Relaxed surfaces of AlP (Fm-3m)

Miller indices refer to the conventional cell with roughly a = 5.0 Å. A slab's termination, or an adsorbate's site, needn't be the most stable one. Unless it was free, the lattice is the bulk crystal's, which may come from another functional.

A (100) slab (6 Al and 6 P atoms), relaxed in r2SCAN:
12
Lattice="3.5688 0 0 0 3.5688 0 0 0 26.5377" pbc="T T F"
P 1.784 1.784 6.861
Al 0 0 7.12
Al 1.784 1.784 9.352
P 0 0 9.563
P 1.784 1.784 11.985
Al 0 0 12.066
Al 1.784 1.784 14.471
P 0 0 14.553
P 1.784 1.784 16.975
Al 0 0 17.186
Al 1.784 1.784 19.417
P 0 0 19.677

A (311) slab (20 Al and 20 P atoms), relaxed in r2SCAN with the first 18 atoms held:
40
Lattice="6.1814 0 0 2.0605 6.8338 0 0 0 29.1375" pbc="T T F"
P 3.091 0.932 11.525
P 4.121 4.349 11.525
Al 5.151 2.174 12.286
Al 6.181 5.591 12.286
P 0 0 13.047
P 1.03 3.417 13.047
Al 2.06 1.243 13.808
Al 3.091 4.659 13.808
P 4.121 2.485 14.569
P 5.151 5.902 14.569
Al 5.151 0.311 15.33
Al 6.181 3.728 15.33
P 1.03 1.553 16.09
P 2.06 4.97 16.09
Al 3.091 2.796 16.851
Al 4.121 6.213 16.851
P 4.121 0.621 17.612
P 5.151 4.038 17.612
P 6.767 3.431 6.39
Al 1.39 1.721 7.783
Al 2.048 4.587 7.807
P 3.822 6.134 7.813
Al 5.285 4.239 8.004
P 3.449 2.703 8.609
Al 4.413 0.744 9.611
P 6.823 5.177 9.671
P 6.528 1.574 9.975
Al 3.53 6.343 10.274
Al 2.123 3.149 10.789
Al 7.149 5.238 18.348
Al 5.742 2.044 18.864
P 2.744 6.813 19.162
Al 2.799 0.81 19.527
P 2.449 3.21 19.466
P 5.824 5.684 20.529
Al 3.987 4.147 21.133
P 5.45 2.253 21.324
Al 7.224 3.8 21.33
Al 7.882 6.666 21.355
P 2.505 4.956 22.747
